Computed properties of CaIrPtGe2 (P4/nmm)

CaIrPtGe2 was built from CaIrPtSi2 (P4/nmm; itself a constructed crystal) by replacing Si by Ge.

Method
Our DFT code relaxed the cell in r2SCAN, with our DFT code's soft PAW datasets, plane waves to 500 eV, Gaussian smearing of 0.1 eV. A copy was also relaxed with the hybrid HSE06 (our DFT code), the machine-learned potential SevenNet-0 and the hybrid HSE12s (our DFT code).

Computing times, on virtual CPUs of a shared AMD EPYC server
Method | k-points | One run
r2SCAN (our DFT code) | 8×8×3 | 76 s on 1 CPU
r2SCAN (VASP) | 8×8×3 | not given
r2SCAN+SOC (our DFT code) | 8×8×3 | 1.9 min on 2 CPUs
rMS-RPBEl (VASP) | 8×8×3 | not given
HSE06 (our DFT code) | 8×8×3 | 2 min on 8 CPUs
HSE12s (our DFT code) | 8×8×3 | 93 s on 8 CPUs
SevenNet-0 | n/a | under 1 s on 1 CPU
One run is the wall time to compute the 10-atom cell from scratch, at fixed geometry with those k-points, plus any analysis of its bands, orbitals and charges, which differs between methods.

HSE06 tends to make a metal's bands too wide and its moments too large, so a GGA is often nearer to measurement. HSE12s tends to make a metal's bands too wide and its moments too large, so a GGA is often nearer to measurement. HSE12s is a refit of the screened hybrid HSE06, with more exact exchange of half the range. The density of states is a broadened average over interpolated bands, and can be 20% or more from the value at the Fermi level itself. The k-mesh alone can make changes of about 3% in the density of states, so its trend here is hardly resolved.

Structure
The crystal is tetragonal (P4/nmm). Its primitive cell in POSCAR format:
CaIrPtGe2
1.0
4.1852 0 0
0 4.1852 0
0 0 10.4407
Ge Ca Ir Pt
4 2 2 2
Direct
0 0 0.5
0.5 0.5 0.5
0.5 0 0.8739
0 0.5 0.1261
0.5 0 0.2444
0 0.5 0.7556
0 0 0
0.5 0.5 0
0.5 0 0.634
0 0.5 0.366

Properties
Method | Formation energy (eV/atom) | Volume per atom (Å³) | Bulk modulus (GPa) | Density of states within 0.4 eV of E_F (states/eV per atom)
r2SCAN | −0.799 | 18.29 | n/a | 0.35
HSE06 | −0.839 | 18.24 | n/a | 0.28
SevenNet-0 | −0.741 | 18.79 | 116 | n/a
HSE12s | n/a | 18.16 | n/a | 0.29

It has no band gap in r2SCAN. It has none in HSE06 or HSE12s either.

Stability
At 0 K, PBEsol in our DFT code finds no imaginary vibration at the zone centre.